Relaxed surfaces of PdCu3 (I4/mmm)

Miller indices refer to the conventional cell with roughly a = 3.7 Å, c = 7.2 Å. A slab's termination, or an adsorbate's site, needn't be the most stable one. Unless it was free, the lattice is the bulk crystal's, which may come from another functional.

A (112) slab (12 Cu and 4 Pd atoms), relaxed in RPBE:
16
Lattice="4.5634 0 0 0 5.3718 0 0 0 20.7942" pbc="T T F"
Pd 4.515 0 7.137
Cu 2.23 1.346 7.172
Cu 4.547 2.686 7.193
Cu 2.23 4.026 7.172
Cu 2.978 0 9.313
Cu 0.686 1.328 9.307
Pd 2.961 2.686 9.315
Cu 0.686 4.044 9.307
Pd 1.423 0 11.479
Cu 3.699 1.358 11.487
Cu 1.406 2.686 11.481
Cu 3.699 4.013 11.487
Cu 4.4 0 13.601
Cu 2.155 1.34 13.622
Cu 2.155 4.032 13.622
Pd 4.432 2.686 13.657

A (112) slab with H added as an adsorbate (24 Cu, 1 H and 8 Pd atoms), relaxed in RPBE with the first 16 atoms held:
33
Lattice="4.5634 5.3718 0 -4.5634 5.3718 0 0 0 20.7942" pbc="T T F"
Cu -0.016 2.686 5.943
Cu -2.334 4.026 5.922
Cu 2.23 4.026 5.922
Pd -0.048 5.372 5.887
Pd 4.515 5.372 5.887
Cu -2.334 6.718 5.922
Cu 2.23 6.718 5.922
Cu -0.016 8.058 5.943
Cu 0.686 1.328 8.057
Pd -1.602 2.686 8.065
Cu 0.686 4.044 8.057
Cu -1.585 5.372 8.063
Cu 2.978 5.372 8.063
Cu 0.686 6.699 8.057
Pd -1.602 8.058 8.065
Cu 0.686 9.416 8.057
Cu -0.848 1.359 10.223
Cu 1.417 2.686 10.234
Cu -0.848 4.012 10.223
Pd -3.128 5.362 10.241
Pd 1.435 5.381 10.241
Cu -0.859 6.719 10.224
Cu 1.402 8.058 10.212
Cu -0.859 9.396 10.224
Cu -0.146 5.381 12.346
Cu 4.418 5.363 12.346
Pd -0.108 2.686 12.437
Cu -2.401 4.027 12.396
Cu 2.164 4.038 12.367
Cu -2.399 6.706 12.367
Cu 2.162 6.717 12.396
Pd -0.156 8.058 12.376
H -1.665 2.686 13.31

A (112) slab with H added as an adsorbate (24 Cu, 1 H and 8 Pd atoms), relaxed in RPBE with the first 16 atoms held:
33
Lattice="4.5634 5.3718 0 -4.5634 5.3718 0 0 0 20.7942" pbc="T T F"
Cu -0.016 2.686 5.943
Cu -2.334 4.026 5.922
Cu 2.23 4.026 5.922
Pd -0.048 5.372 5.887
Pd 4.515 5.372 5.887
Cu -2.334 6.718 5.922
Cu 2.23 6.718 5.922
Cu -0.016 8.058 5.943
Cu 0.686 1.328 8.057
Pd -1.602 2.686 8.065
Cu 0.686 4.044 8.057
Cu -1.585 5.372 8.063
Cu 2.978 5.372 8.063
Cu 0.686 6.699 8.057
Pd -1.602 8.058 8.065
Cu 0.686 9.416 8.057
Cu -0.858 1.356 10.222
Cu 1.43 2.674 10.245
Cu -0.85 4.017 10.224
Pd -3.134 5.372 10.219
Pd 1.416 5.372 10.243
Cu -0.85 6.727 10.224
Cu 1.43 8.069 10.245
Cu -0.858 9.388 10.222
Cu 4.384 5.372 12.331
Pd -0.104 2.657 12.382
Cu 2.166 4.026 12.369
Cu -2.389 4.056 12.444
Cu -0.144 5.372 12.387
Cu -2.389 6.687 12.444
Cu 2.166 6.718 12.369
Pd -0.104 8.086 12.382
H -1.586 5.372 13.307
